Relaxed structures from a DFT study of these cases:
- MoOCl4 adsorbed on a full inhibitor layer of bis(dimethylamino)dimethylsilane (bound by SiMe2(NMe2)2 → SiC6H17N2* + ½ H2; 2.0 per nm²) on bare Mo(110)
- the reaction MoOCl4 → MoOCl3* + Cl* at a full inhibitor layer of bis(dimethylamino)dimethylsilane (bound by SiMe2(NMe2)2 → SiC6H17N2* + ½ H2; 2.0 per nm²) on bare Mo(110)
- MoOCl4 adsorbed on a full inhibitor layer of bis(dimethylamino)dimethylsilane (bound by SiMe2(NMe2)2 → SiC6H17N2* + ½ H2; 2.0 per nm²), less one molecule per cell, on bare Mo(110)
- the reaction MoOCl4 → MoOCl3* + Cl* at a full inhibitor layer of bis(dimethylamino)dimethylsilane (bound by SiMe2(NMe2)2 → SiC6H17N2* + ½ H2; 2.0 per nm²), less one molecule per cell, on bare Mo(110)

They can include metastable forms and reference structures, such as a clean host or a free molecule. Learned potentials proposed many of the starting structures, and made any amorphous part.

A slab (C12Cl4H34Mo89N4OSi2), relaxed in r2SCAN+rVV10 with the first 44 atoms held:
146
Lattice="12.9631 0 0 -6.1003 11.8623 0 0 0 25" pbc="T T F"
Mo 6.482 0 6
Mo 9.15 0.539 6
Mo 11.819 1.078 6
Mo 1.525 1.618 6
Mo 4.194 2.157 6
Mo 6.863 2.696 6
Mo 9.532 3.235 6
Mo -0.762 3.774 6
Mo 1.906 4.314 6
Mo 4.575 4.853 6
Mo 7.244 5.392 6
Mo -3.05 5.931 6
Mo -0.381 6.47 6
Mo 2.288 7.01 6
Mo 4.957 7.549 6
Mo 7.625 8.088 6
Mo -2.669 8.627 6
Mo 0 9.166 6
Mo 2.669 9.706 6
Mo 5.338 10.245 6
Mo -4.957 10.784 6
Mo -2.288 11.323 6
Mo 0 0 8.223
Mo 2.669 0.539 8.223
Mo 5.338 1.078 8.223
Mo 8.007 1.618 8.223
Mo 10.676 2.157 8.223
Mo 0.381 2.696 8.223
Mo 3.05 3.235 8.223
Mo 5.719 3.774 8.223
Mo 8.388 4.314 8.223
Mo -1.906 4.853 8.223
Mo 0.763 5.392 8.223
Mo 3.431 5.931 8.223
Mo 6.1 6.47 8.223
Mo 8.769 7.01 8.223
Mo -1.525 7.549 8.223
Mo 1.144 8.088 8.223
Mo 3.813 8.627 8.223
Mo 6.482 9.166 8.223
Mo -3.813 9.706 8.223
Mo -1.144 10.245 8.223
Mo 1.525 10.784 8.223
Mo 4.194 11.323 8.223
Mo 11.804 1.071 10.444
Mo 1.524 1.591 10.421
Mo 1.897 4.351 10.439
Mo -0.392 6.466 10.447
Mo 5.361 10.237 10.425
Mo -4.962 10.793 10.427
Mo 9.159 0.552 10.488
Mo 4.216 2.155 10.456
Mo 6.876 2.676 10.452
Mo 9.522 3.239 10.468
Mo -0.779 3.763 10.465
Mo 4.563 4.86 10.467
Mo 7.267 5.405 10.462
Mo -3.039 5.94 10.471
Mo 2.273 7.017 10.457
Mo 4.932 7.527 10.482
Mo 7.63 8.087 10.47
Mo -2.68 8.622 10.486
Mo 0 9.162 10.467
Mo 2.681 9.711 10.457
Mo -2.273 11.314 10.46
Mo 0.395 11.856 10.463
Mo 0.317 2.667 12.534
Mo 2.948 3.203 12.535
Mo 1.143 8.088 12.548
Mo 6.492 9.193 12.549
Mo 2.631 0.541 12.597
Mo 5.311 1.099 12.645
Mo 5.772 3.816 12.614
Mo 8.446 4.36 12.594
Mo -1.928 4.846 12.597
Mo 0.783 5.333 12.582
Mo 6.143 6.51 12.633
Mo -1.502 7.503 12.643
Mo 3.801 8.654 12.553
Mo -3.752 9.724 12.621
Mo -1.141 10.328 12.636
Mo 1.529 10.737 12.628
Mo 4.157 11.308 12.592
Mo 6.835 11.838 12.57
Mo 8.049 1.633 12.663
Mo 10.726 2.097 12.743
Mo 3.435 5.887 12.807
Mo 8.714 7.057 12.773
O 5.457 2.514 14.148
Mo 4.174 3.988 14.646
C -2.657 10.082 14.594
C 3.196 10.86 14.577
H -1.562 10.351 14.698
H 2.09 10.678 14.705
H 0.077 0.984 14.822
Cl 2.576 1.991 14.771
H 5.823 11.435 14.84
Cl 1.991 5.372 14.922
Cl 4.946 6.358 14.864
H -2.203 5.542 14.976
N -1.381 7.488 15.035
N 10.994 1.487 15.087
H 8.771 3.517 15.092
H 0.736 7.62 15.084
H 6.623 8.271 15.117
H 7.799 9.598 15.105
H 3.638 9.99 15.087
H -3.123 10.918 15.131
N 8.043 1.54 15.213
N 8.65 7.635 15.172
C 12.134 0.558 15.286
H -0.472 5.616 15.352
H -0.091 9.154 15.394
Si 9.501 0.573 15.537
C -1.432 6.096 15.526
Si -2.775 8.496 15.525
C 7.579 8.612 15.525
H 0.637 11.738 15.538
H -0.669 3.063 15.588
H 7.084 3.363 15.636
C -0.13 8.081 15.575
C 8.082 2.932 15.71
H 9.022 5.609 15.699
H 6.019 1.46 15.825
H 10.586 3.463 15.753
H 7.343 6.105 15.807
C 6.921 0.87 15.945
C 11.32 2.681 15.905
C 8.369 6.424 15.986
H 12.363 0.416 16.35
H -1.657 6.047 16.602
H 7.471 8.697 16.614
H -0.039 7.884 16.65
H 8.394 2.99 16.763
H 7.143 0.801 17.015
H 11.372 2.427 16.972
Cl 4.508 3.74 17.047
H 8.486 6.63 17.057
C 9.649 0.263 17.385
C -2.673 8.745 17.382
H -1.812 9.374 17.62
H 4.537 11.736 17.638
H 2.825 11.375 17.705
H -3.555 9.271 17.755
H 9.485 1.158 17.99
H -2.575 7.82 17.955

A slab (C12Cl4H34Mo89N4OSi2), relaxed in r2SCAN+rVV10 with the first 44 atoms held:
146
Lattice="12.9631 0 0 -6.1003 11.8623 0 0 0 25" pbc="T T F"
Mo 6.482 0 6
Mo 9.15 0.539 6
Mo 11.819 1.078 6
Mo 1.525 1.618 6
Mo 4.194 2.157 6
Mo 6.863 2.696 6
Mo 9.532 3.235 6
Mo -0.762 3.774 6
Mo 1.906 4.314 6
Mo 4.575 4.853 6
Mo 7.244 5.392 6
Mo -3.05 5.931 6
Mo -0.381 6.47 6
Mo 2.288 7.01 6
Mo 4.957 7.549 6
Mo 7.625 8.088 6
Mo -2.669 8.627 6
Mo 0 9.166 6
Mo 2.669 9.706 6
Mo 5.338 10.245 6
Mo -4.957 10.784 6
Mo -2.288 11.323 6
Mo 0 0 8.223
Mo 2.669 0.539 8.223
Mo 5.338 1.078 8.223
Mo 8.007 1.618 8.223
Mo 10.676 2.157 8.223
Mo 0.381 2.696 8.223
Mo 3.05 3.235 8.223
Mo 5.719 3.774 8.223
Mo 8.388 4.314 8.223
Mo -1.906 4.853 8.223
Mo 0.763 5.392 8.223
Mo 3.431 5.931 8.223
Mo 6.1 6.47 8.223
Mo 8.769 7.01 8.223
Mo -1.525 7.549 8.223
Mo 1.144 8.088 8.223
Mo 3.813 8.627 8.223
Mo 6.482 9.166 8.223
Mo -3.813 9.706 8.223
Mo -1.144 10.245 8.223
Mo 1.525 10.784 8.223
Mo 4.194 11.323 8.223
Mo 1.533 1.596 10.442
Mo 4.215 2.125 10.431
Mo 6.866 2.703 10.438
Mo 1.911 4.313 10.444
Mo -0.402 6.488 10.431
Mo 7.635 8.096 10.448
Mo 5.36 10.24 10.415
Mo -4.964 10.796 10.441
Mo 6.485 0.002 10.47
Mo 9.16 0.546 10.473
Mo 11.806 1.065 10.462
Mo 9.517 3.232 10.479
Mo -0.784 3.768 10.46
Mo 4.564 4.837 10.48
Mo 7.26 5.409 10.481
Mo -3.047 5.946 10.47
Mo 2.276 7.017 10.465
Mo 4.94 7.521 10.476
Mo -2.679 8.618 10.492
Mo -0.003 9.163 10.462
Mo 2.669 9.713 10.469
Mo -2.293 11.297 10.457
Mo 5.336 1.115 12.536
Mo 3.897 8.657 12.537
Mo 12.93 0.001 12.563
Mo 2.62 0.548 12.632
Mo 0.27 2.651 12.629
Mo 3.009 3.17 12.602
Mo 5.656 3.806 12.564
Mo 8.462 4.345 12.58
Mo -1.901 4.793 12.624
Mo 0.776 5.417 12.558
Mo 6.181 6.526 12.585
Mo 1.161 8.039 12.641
Mo 6.482 9.178 12.571
Mo -3.769 9.698 12.607
Mo -1.154 10.305 12.63
Mo 1.515 10.743 12.616
Mo 7.955 1.675 12.661
Mo 10.618 2.024 12.745
Mo -1.461 7.529 12.663
Mo 4.124 11.322 12.66
Mo 8.728 7.057 12.765
Mo 3.329 5.855 12.895
O -0.22 4.199 13.943
Mo 1.74 4.18 14.514
Cl 5.206 5.339 14.564
Cl 2.899 7.73 14.58
C -2.75 10.14 14.578
C 3.013 11.042 14.619
H -1.651 10.378 14.701
H 1.919 10.77 14.712
Cl 2.974 1.86 14.903
H 8.675 3.713 14.937
N 7.845 1.77 15.05
H 6.494 8.139 15.038
H 7.578 9.556 14.957
H -3.219 10.988 15.091
H 5.622 11.551 15.063
H -0.129 1.073 15.175
N 10.782 1.609 15.199
H 5.739 1.749 15.163
H -2.211 5.615 15.151
N -1.471 7.588 15.164
N 8.56 7.663 15.165
H 3.492 10.214 15.152
H 6.941 3.643 15.331
H 6.483 0.155 15.377
C 7.419 8.58 15.436
H -0.109 9.223 15.406
C 11.882 0.664 15.538
Si 9.236 0.758 15.545
C 7.906 3.17 15.504
H 0.592 7.607 15.543
Si -2.9 8.578 15.547
C 6.586 1.215 15.609
H -0.524 5.775 15.638
H 10.415 3.635 15.728
C -1.512 6.223 15.724
H 9.003 5.682 15.794
H 7.296 6.111 15.804
C -0.277 8.216 15.788
H -0.883 3.115 15.898
C 11.044 2.808 16.033
C 8.301 6.475 16.014
H 7.281 8.734 16.514
H 11.964 0.527 16.625
H 8.141 3.247 16.577
H 6.54 1.364 16.696
Cl 2.132 4.817 16.753
H -1.793 6.223 16.787
H -0.371 8.238 16.881
H 10.884 2.593 17.096
H 8.36 6.729 17.081
C 9.126 0.518 17.405
C -2.923 8.911 17.397
H -2.142 9.631 17.649
H 2.196 11.708 17.635
H -3.871 9.362 17.697
H 10.031 0.045 17.793
H 8.969 1.44 17.969
H -2.768 8.024 18.015

A slab (C12Cl4H34Mo89N4OSi2), relaxed in r2SCAN+rVV10 with the first 44 atoms held:
146
Lattice="12.9631 0 0 -6.1003 11.8623 0 0 0 25" pbc="T T F"
Mo 6.482 0 6
Mo 9.15 0.539 6
Mo 11.819 1.078 6
Mo 1.525 1.618 6
Mo 4.194 2.157 6
Mo 6.863 2.696 6
Mo 9.532 3.235 6
Mo -0.762 3.774 6
Mo 1.906 4.314 6
Mo 4.575 4.853 6
Mo 7.244 5.392 6
Mo -3.05 5.931 6
Mo -0.381 6.47 6
Mo 2.288 7.01 6
Mo 4.957 7.549 6
Mo 7.625 8.088 6
Mo -2.669 8.627 6
Mo 0 9.166 6
Mo 2.669 9.706 6
Mo 5.338 10.245 6
Mo -4.957 10.784 6
Mo -2.288 11.323 6
Mo 0 0 8.223
Mo 2.669 0.539 8.223
Mo 5.338 1.078 8.223
Mo 8.007 1.618 8.223
Mo 10.676 2.157 8.223
Mo 0.381 2.696 8.223
Mo 3.05 3.235 8.223
Mo 5.719 3.774 8.223
Mo 8.388 4.314 8.223
Mo -1.906 4.853 8.223
Mo 0.763 5.392 8.223
Mo 3.431 5.931 8.223
Mo 6.1 6.47 8.223
Mo 8.769 7.01 8.223
Mo -1.525 7.549 8.223
Mo 1.144 8.088 8.223
Mo 3.813 8.627 8.223
Mo 6.482 9.166 8.223
Mo -3.813 9.706 8.223
Mo -1.144 10.245 8.223
Mo 1.525 10.784 8.223
Mo 4.194 11.323 8.223
Mo 4.234 2.138 10.431
Mo 6.881 2.706 10.439
Mo -0.409 6.491 10.422
Mo 5.361 10.248 10.428
Mo -4.968 10.803 10.429
Mo -2.281 11.298 10.435
Mo 6.495 0.001 10.47
Mo 9.167 0.551 10.488
Mo 11.822 1.092 10.487
Mo 1.549 1.62 10.466
Mo 9.522 3.228 10.469
Mo -0.806 3.759 10.454
Mo 1.903 4.294 10.469
Mo 4.591 4.841 10.459
Mo 7.264 5.396 10.45
Mo -3.053 5.94 10.473
Mo 2.28 7.011 10.472
Mo 4.947 7.55 10.455
Mo 7.631 8.092 10.47
Mo -2.681 8.621 10.483
Mo -0.001 9.163 10.455
Mo 2.658 9.721 10.454
Mo 5.379 1.065 12.524
Mo 0.642 5.369 12.537
Mo 6.818 11.842 12.549
Mo 2.663 0.544 12.57
Mo 3.15 3.192 12.625
Mo 5.712 3.856 12.609
Mo 8.375 4.35 12.583
Mo -1.964 4.804 12.612
Mo 6.084 6.533 12.594
Mo -1.531 7.515 12.636
Mo 1.176 8.055 12.648
Mo 3.908 8.669 12.562
Mo 6.548 9.245 12.563
Mo -3.741 9.732 12.617
Mo -1.141 10.278 12.63
Mo 1.541 10.675 12.627
Mo 4.134 11.311 12.639
Mo 7.979 1.671 12.655
Mo 3.329 5.927 12.711
Mo 8.683 7.065 12.745
Mo 10.717 2.116 12.761
Mo 0.441 2.764 12.766
O 1.709 6.449 13.955
Mo 1.834 4.371 14.464
Cl 4.517 7.165 14.565
C -2.659 10.076 14.599
C 2.999 10.942 14.598
H -1.546 10.246 14.708
H 1.901 10.678 14.693
Cl 1.916 1.831 14.752
Cl 4.505 3.831 14.887
N 7.847 1.688 15.044
H 8.714 3.613 15.015
H -2.46 5.565 14.954
H 6.543 8.448 14.972
H 7.791 9.722 15.001
H 5.729 1.595 15.093
N -1.509 7.443 15.096
N 8.526 7.712 15.14
H 3.461 10.098 15.128
H -3.074 10.945 15.126
H 5.482 11.354 15.069
H -0.181 0.797 15.164
N 10.777 1.477 15.182
H 6.529 0.039 15.375
H 6.978 3.579 15.378
H -0.733 5.507 15.386
C 7.498 8.752 15.413
C 11.81 0.46 15.525
Si 9.222 0.659 15.537
C -1.667 6.045 15.542
H 0.569 7.347 15.486
Si -2.87 8.501 15.537
H -0.088 8.989 15.488
C 6.585 1.108 15.574
C 7.926 3.074 15.553
H 10.48 3.506 15.744
H 7.101 6.261 15.686
H -0.812 2.963 15.784
H 8.763 5.689 15.753
C -0.284 7.955 15.777
C 11.121 2.67 15.995
C 8.123 6.539 15.954
H 7.327 8.863 16.493
H 11.893 0.337 16.613
H 8.142 3.102 16.632
H -1.915 5.974 16.612
H 6.498 1.288 16.653
Cl 1.346 4.583 16.811
H -0.39 7.886 16.865
H 8.155 6.775 17.026
H 11.041 2.455 17.069
C 9.11 0.413 17.394
C -2.857 8.758 17.398
H 2.133 11.669 17.632
H -3.775 9.246 17.731
H -2.031 9.414 17.679
H 3.878 11.73 17.77
H 9.035 1.342 17.964
H -2.75 7.831 17.968
